Relaxed structures from a DFT study of SiI3OCH3 adsorbed on Si-terminated NbSi2(10-12)

They can include metastable forms and reference structures, such as a clean host or a free molecule. Learned potentials proposed many of the starting structures, and made any amorphous part.

A slab (CH3I3Nb27OSi61), relaxed in rev-vdW-DF2 with the first 45 atoms held:
96
Lattice="14.3393 0 0 -4.658 10.7008 0 0 0 27.5" pbc="T T F"
Si 10.837 1.617 6
Si 6.56 2.243 6.037
Si -0.275 5.184 6
Si 9.787 5.81 6.037
Si 2.952 8.751 6
Si -1.325 9.377 6.037
Si 13.782 0.504 6.487
Si 2.67 4.071 6.487
Si 5.897 7.638 6.487
Nb 8.364 0.541 6.881
Si 4.105 1.081 6.863
Nb 11.592 4.108 6.881
Si 7.332 4.648 6.863
Nb 0.479 7.674 6.881
Si 10.559 8.215 6.863
Nb 0.284 2.986 7.313
Nb 3.511 6.553 7.313
Nb 6.738 10.12 7.313
Nb 1.702 0.082 7.744
Nb 4.929 3.648 7.744
Nb 8.156 7.215 7.744
Si 9.119 3.031 7.763
Si -1.993 6.598 7.763
Si 1.234 10.165 7.763
Si 12.238 1.901 8.138
Si 1.126 5.468 8.138
Si 4.353 9.035 8.138
Si 6.803 2.023 8.588
Si 2.526 2.649 8.626
Si 10.03 5.59 8.588
Si 5.753 6.216 8.626
Si -1.082 9.157 8.588
Si 8.981 9.783 8.626
Si 9.748 0.911 9.076
Si -1.364 4.478 9.076
Si 1.863 8.045 9.076
Nb 4.331 0.947 9.47
Si 0.071 1.487 9.451
Nb 7.558 4.514 9.47
Si 3.298 5.054 9.451
Nb 10.785 8.081 9.47
Si 6.525 8.621 9.451
Nb 10.589 3.393 9.901
Nb -0.523 6.96 9.901
Nb 2.704 10.526 9.901
Nb 12 0.496 10.306
Si 5.087 3.429 10.319
Nb 0.896 4.067 10.321
Si 8.304 6.987 10.317
Nb 4.119 7.628 10.312
Si -2.784 10.563 10.342
Si 8.221 2.304 10.706
Si 11.446 5.872 10.709
Si 0.331 9.442 10.752
Si 2.719 2.41 11.238
Si 12.832 3.072 11.187
Si 1.718 6.659 11.181
Si 9.163 9.55 11.195
Si 4.952 10.204 11.177
Si 5.961 6.001 11.254
Si 5.713 1.329 11.697
Si 8.935 4.895 11.711
Si -2.162 8.474 11.725
Nb 0.291 1.378 12.027
Nb 3.539 4.957 12.018
Nb 6.763 8.517 12.035
Si 10.464 1.895 12.206
Si -0.649 5.446 12.205
Si 2.598 9.019 12.215
Nb 6.593 3.775 12.407
Nb 9.805 7.341 12.394
Nb 3.347 0.222 12.495
Si 12.282 0.208 12.941
Nb 7.972 0.891 12.866
Nb 11.188 4.438 12.864
Si 4.402 7.359 12.95
Nb 0.093 8.005 12.942
Si 1.155 3.714 12.971
Si 4.223 2.716 13.151
Si 7.429 6.203 13.216
Si -3.789 9.773 13.16
Si 1.666 6.026 13.521
Si -2.236 6.809 13.535
Si 12.764 2.561 13.582
Si 8.921 3.292 13.603
Si 4.933 9.741 13.573
Si 1.094 10.438 13.556
I 2.955 0.743 15.567
I 0.296 7.974 15.989
H 9.433 7.761 16.274
H 9.703 9.532 16.263
O -2.949 8.311 16.515
C 9.995 8.582 16.738
Si -1.682 9.264 16.876
H 9.788 8.62 17.818
I -1.514 9.707 19.297

A slab (CH3I3Nb27OSi61), relaxed in rev-vdW-DF2 with the first 45 atoms held:
96
Lattice="14.3393 0 0 -4.658 10.7008 0 0 0 27.5" pbc="T T F"
Si 10.837 1.617 6
Si 6.56 2.243 6.037
Si -0.275 5.184 6
Si 9.787 5.81 6.037
Si 2.952 8.751 6
Si -1.325 9.377 6.037
Si 13.782 0.504 6.487
Si 2.67 4.071 6.487
Si 5.897 7.638 6.487
Nb 8.364 0.541 6.881
Si 4.105 1.081 6.863
Nb 11.592 4.108 6.881
Si 7.332 4.648 6.863
Nb 0.479 7.674 6.881
Si 10.559 8.215 6.863
Nb 0.284 2.986 7.313
Nb 3.511 6.553 7.313
Nb 6.738 10.12 7.313
Nb 1.702 0.082 7.744
Nb 4.929 3.648 7.744
Nb 8.156 7.215 7.744
Si 9.119 3.031 7.763
Si -1.993 6.598 7.763
Si 1.234 10.165 7.763
Si 12.238 1.901 8.138
Si 1.126 5.468 8.138
Si 4.353 9.035 8.138
Si 6.803 2.023 8.588
Si 2.526 2.649 8.626
Si 10.03 5.59 8.588
Si 5.753 6.216 8.626
Si -1.082 9.157 8.588
Si 8.981 9.783 8.626
Si 9.748 0.911 9.076
Si -1.364 4.478 9.076
Si 1.863 8.045 9.076
Nb 4.331 0.947 9.47
Si 0.071 1.487 9.451
Nb 7.558 4.514 9.47
Si 3.298 5.054 9.451
Nb 10.785 8.081 9.47
Si 6.525 8.621 9.451
Nb 10.589 3.393 9.901
Nb -0.523 6.96 9.901
Nb 2.704 10.526 9.901
Nb 12.006 0.493 10.31
Si 5.086 3.439 10.317
Nb 0.895 4.066 10.312
Si 8.311 6.991 10.321
Nb 4.12 7.63 10.314
Si -2.802 10.56 10.321
Si 8.222 2.306 10.706
Si 11.446 5.874 10.71
Si 0.337 9.431 10.746
Si 2.728 2.437 11.249
Si 12.84 3.07 11.183
Si 1.723 6.652 11.166
Si 9.187 9.566 11.248
Si 4.95 10.201 11.181
Si 5.962 6.005 11.254
Si 5.726 1.357 11.66
Si 8.934 4.897 11.714
Si -2.15 8.467 11.711
Nb 0.312 1.379 12.036
Nb 3.545 4.95 12.03
Nb 6.768 8.518 12.038
Si 10.462 1.898 12.208
Si -0.649 5.451 12.208
Si 2.572 9.043 12.242
Nb 3.358 0.224 12.411
Nb 6.587 3.78 12.406
Nb 9.817 7.342 12.401
Si 12.278 0.197 12.946
Nb 7.972 0.897 12.867
Si 1.163 3.747 12.95
Nb 11.192 4.44 12.859
Si 4.386 7.372 12.943
Nb 0.106 8.014 12.958
Si 4.207 2.644 13.204
Si 7.426 6.204 13.216
Si -3.675 9.768 13.204
Si 1.716 6.095 13.516
Si 12.758 2.54 13.569
Si 8.917 3.296 13.606
Si -2.226 6.837 13.555
Si 4.937 9.75 13.579
Si 1.03 10.546 13.567
I 0.253 8.621 15.956
H 4.312 6.023 16.191
H 3.507 7.625 16.271
I -0.766 4.737 16.414
O 2.298 5.933 16.553
C 3.555 6.618 16.717
Si 0.848 6.433 17.12
H 3.81 6.692 17.784
I 0.953 6.899 19.535

A slab (CH3I3Nb27OSi61), relaxed in rev-vdW-DF2 with the first 45 atoms held:
96
Lattice="14.3393 0 0 -4.658 10.7008 0 0 0 27.5" pbc="T T F"
Si 10.837 1.617 6
Si 6.56 2.243 6.037
Si -0.275 5.184 6
Si 9.787 5.81 6.037
Si 2.952 8.751 6
Si -1.325 9.377 6.037
Si 13.782 0.504 6.487
Si 2.67 4.071 6.487
Si 5.897 7.638 6.487
Nb 8.364 0.541 6.881
Si 4.105 1.081 6.863
Nb 11.592 4.108 6.881
Si 7.332 4.648 6.863
Nb 0.479 7.674 6.881
Si 10.559 8.215 6.863
Nb 0.284 2.986 7.313
Nb 3.511 6.553 7.313
Nb 6.738 10.12 7.313
Nb 1.702 0.082 7.744
Nb 4.929 3.648 7.744
Nb 8.156 7.215 7.744
Si 9.119 3.031 7.763
Si -1.993 6.598 7.763
Si 1.234 10.165 7.763
Si 12.238 1.901 8.138
Si 1.126 5.468 8.138
Si 4.353 9.035 8.138
Si 6.803 2.023 8.588
Si 2.526 2.649 8.626
Si 10.03 5.59 8.588
Si 5.753 6.216 8.626
Si -1.082 9.157 8.588
Si 8.981 9.783 8.626
Si 9.748 0.911 9.076
Si -1.364 4.478 9.076
Si 1.863 8.045 9.076
Nb 4.331 0.947 9.47
Si 0.071 1.487 9.451
Nb 7.558 4.514 9.47
Si 3.298 5.054 9.451
Nb 10.785 8.081 9.47
Si 6.525 8.621 9.451
Nb 10.589 3.393 9.901
Nb -0.523 6.96 9.901
Nb 2.704 10.526 9.901
Nb 12.007 0.499 10.312
Si 5.084 3.424 10.321
Nb 0.893 4.063 10.314
Si 8.311 6.993 10.321
Nb 4.121 7.627 10.31
Si -2.799 10.573 10.317
Si 8.219 2.307 10.71
Si 11.449 5.864 10.746
Si 0.337 9.44 10.706
Si 12.835 3.085 11.166
Si 5.96 5.999 11.248
Si 1.723 6.635 11.181
Si 9.182 9.571 11.249
Si 4.955 10.204 11.183
Si 2.735 2.438 11.254
Si 5.707 1.33 11.714
Si 8.962 4.9 11.711
Si -2.159 8.491 11.66
Nb 0.318 1.383 12.03
Nb 3.54 4.951 12.038
Nb 6.766 8.514 12.036
Si 10.464 1.884 12.208
Si -0.655 5.476 12.242
Si 2.577 9.032 12.208
Nb 3.359 0.213 12.406
Nb 6.59 3.775 12.401
Nb 9.812 7.358 12.411
Si 12.275 0.181 12.949
Nb 7.965 0.873 12.859
Si 1.159 3.805 12.943
Si 4.393 7.331 12.946
Nb 0.087 8.031 12.868
Nb 11.218 4.447 12.958
Si 4.199 2.637 13.216
Si 7.437 6.201 13.204
Si -3.678 9.777 13.204
Si 12.829 2.529 13.516
Si 8.886 3.27 13.555
Si 1.71 6.182 13.578
Si -2.197 6.979 13.566
Si 4.874 9.674 13.57
Si 1.032 10.43 13.606
I 11.362 5.056 15.956
H 1.086 2.465 16.19
H 0.276 4.064 16.26
I 10.348 1.171 16.414
O -0.928 2.371 16.552
C 0.327 3.061 16.712
Si 11.961 2.869 17.12
H 0.582 3.143 17.779
I 12.065 3.334 19.535

A slab (CH3I3Nb27OSi61), relaxed in rev-vdW-DF2 with the first 45 atoms held:
96
Lattice="14.3393 0 0 -4.658 10.7008 0 0 0 27.5" pbc="T T F"
Si 10.837 1.617 6
Si 6.56 2.243 6.037
Si -0.275 5.184 6
Si 9.787 5.81 6.037
Si 2.952 8.751 6
Si -1.325 9.377 6.037
Si 13.782 0.504 6.487
Si 2.67 4.071 6.487
Si 5.897 7.638 6.487
Nb 8.364 0.541 6.881
Si 4.105 1.081 6.863
Nb 11.592 4.108 6.881
Si 7.332 4.648 6.863
Nb 0.479 7.674 6.881
Si 10.559 8.215 6.863
Nb 0.284 2.986 7.313
Nb 3.511 6.553 7.313
Nb 6.738 10.12 7.313
Nb 1.702 0.082 7.744
Nb 4.929 3.648 7.744
Nb 8.156 7.215 7.744
Si 9.119 3.031 7.763
Si -1.993 6.598 7.763
Si 1.234 10.165 7.763
Si 12.238 1.901 8.138
Si 1.126 5.468 8.138
Si 4.353 9.035 8.138
Si 6.803 2.023 8.588
Si 2.526 2.649 8.626
Si 10.03 5.59 8.588
Si 5.753 6.216 8.626
Si -1.082 9.157 8.588
Si 8.981 9.783 8.626
Si 9.748 0.911 9.076
Si -1.364 4.478 9.076
Si 1.863 8.045 9.076
Nb 4.331 0.947 9.47
Si 0.071 1.487 9.451
Nb 7.558 4.514 9.47
Si 3.298 5.054 9.451
Nb 10.785 8.081 9.47
Si 6.525 8.621 9.451
Nb 10.589 3.393 9.901
Nb -0.523 6.96 9.901
Nb 2.704 10.526 9.901
Nb 12.004 0.495 10.305
Si 5.086 3.433 10.317
Nb 0.895 4.063 10.309
Si 8.319 6.996 10.316
Nb 4.124 7.632 10.315
Si -2.806 10.556 10.313
Si 8.226 2.307 10.742
Si 11.448 5.872 10.706
Si 0.334 9.435 10.709
Si 4.949 10.199 11.143
Si 2.73 2.441 11.244
Si 12.84 3.058 11.158
Si 1.728 6.632 11.183
Si 5.956 6.003 11.257
Si 9.185 9.568 11.253
Si 5.727 1.348 11.696
Si 8.941 4.905 11.689
Si -2.184 8.462 11.714
Nb 0.312 1.382 12.042
Nb 3.542 4.949 12.039
Nb 6.773 8.513 12.029
Si 10.471 1.906 12.232
Si -0.646 5.462 12.214
Si 2.607 9.013 12.23
Nb 3.344 0.215 12.389
Nb 6.585 3.783 12.407
Nb 9.813 7.341 12.406
Si 12.283 0.256 12.928
Nb 7.983 0.881 12.945
Si 1.174 3.788 12.944
Nb 11.192 4.461 12.86
Nb 0.073 7.992 12.86
Si 4.404 7.356 12.951
Si 4.199 2.637 13.206
Si 7.437 6.203 13.211
Si -3.693 9.763 13.218
Si 5.06 9.785 13.509
Si 0.957 10.364 13.471
Si 12.885 2.684 13.558
Si 8.921 3.352 13.596
Si 1.684 6.147 13.581
Si -2.198 6.862 13.607
I 7.314 0.732 15.894
H 3.628 8.147 16.24
H 5.234 7.345 16.279
I 11.188 1.737 16.554
O 5.299 9.371 16.58
C 4.608 8.116 16.745
Si 9.461 0.119 17.158
H 4.471 7.893 17.813
I 4.257 10.671 19.558

A slab (CH3I3Nb27OSi61), relaxed in rev-vdW-DF2 with the first 45 atoms held:
96
Lattice="14.3393 0 0 -4.658 10.7008 0 0 0 27.5" pbc="T T F"
Si 10.837 1.617 6
Si 6.56 2.243 6.037
Si -0.275 5.184 6
Si 9.787 5.81 6.037
Si 2.952 8.751 6
Si -1.325 9.377 6.037
Si 13.782 0.504 6.487
Si 2.67 4.071 6.487
Si 5.897 7.638 6.487
Nb 8.364 0.541 6.881
Si 4.105 1.081 6.863
Nb 11.592 4.108 6.881
Si 7.332 4.648 6.863
Nb 0.479 7.674 6.881
Si 10.559 8.215 6.863
Nb 0.284 2.986 7.313
Nb 3.511 6.553 7.313
Nb 6.738 10.12 7.313
Nb 1.702 0.082 7.744
Nb 4.929 3.648 7.744
Nb 8.156 7.215 7.744
Si 9.119 3.031 7.763
Si -1.993 6.598 7.763
Si 1.234 10.165 7.763
Si 12.238 1.901 8.138
Si 1.126 5.468 8.138
Si 4.353 9.035 8.138
Si 6.803 2.023 8.588
Si 2.526 2.649 8.626
Si 10.03 5.59 8.588
Si 5.753 6.216 8.626
Si -1.082 9.157 8.588
Si 8.981 9.783 8.626
Si 9.748 0.911 9.076
Si -1.364 4.478 9.076
Si 1.863 8.045 9.076
Nb 4.331 0.947 9.47
Si 0.071 1.487 9.451
Nb 7.558 4.514 9.47
Si 3.298 5.054 9.451
Nb 10.785 8.081 9.47
Si 6.525 8.621 9.451
Nb 10.589 3.393 9.901
Nb -0.523 6.96 9.901
Nb 2.704 10.526 9.901
Nb 12.006 0.494 10.309
Si 5.088 3.435 10.317
Nb 0.895 4.065 10.314
Si 8.307 6.99 10.318
Nb 4.119 7.629 10.311
Si -2.799 10.562 10.317
Si 8.222 2.306 10.707
Si 11.445 5.868 10.708
Si 0.338 9.439 10.74
Si 2.728 2.438 11.249
Si 12.838 3.066 11.182
Si 1.721 6.649 11.178
Si 9.182 9.569 11.244
Si 4.952 10.201 11.178
Si 5.96 6.003 11.253
Si 5.717 1.35 11.678
Si 8.931 4.896 11.714
Si -2.159 8.471 11.718
Nb 0.313 1.383 12.036
Nb 3.543 4.95 12.029
Nb 6.768 8.52 12.037
Si 10.463 1.894 12.211
Si -0.632 5.454 12.213
Si 2.587 9.03 12.229
Nb 3.358 0.223 12.399
Nb 6.585 3.779 12.407
Nb 9.806 7.345 12.394
Si 12.277 0.217 12.946
Nb 7.967 0.89 12.859
Nb 11.19 4.434 12.86
Si 4.401 7.362 12.941
Si 1.174 3.759 12.957
Nb 0.095 8.021 12.951
Si 4.203 2.638 13.206
Si 7.424 6.205 13.215
Si -3.695 9.78 13.2
Si 1.721 6.12 13.539
Si -2.252 6.798 13.529
Si 12.791 2.576 13.576
Si 8.915 3.291 13.603
Si 4.939 9.753 13.575
Si 1.041 10.489 13.562
I -0.557 8.148 15.912
H 2.77 7.03 16.18
H 4.332 7.905 16.279
O 2.698 9.052 16.73
C 3.351 7.772 16.753
I 5.584 1.09 17.222
Si 1.215 9.367 17.331
H 3.482 7.424 17.788
I 0.975 8.506 19.631
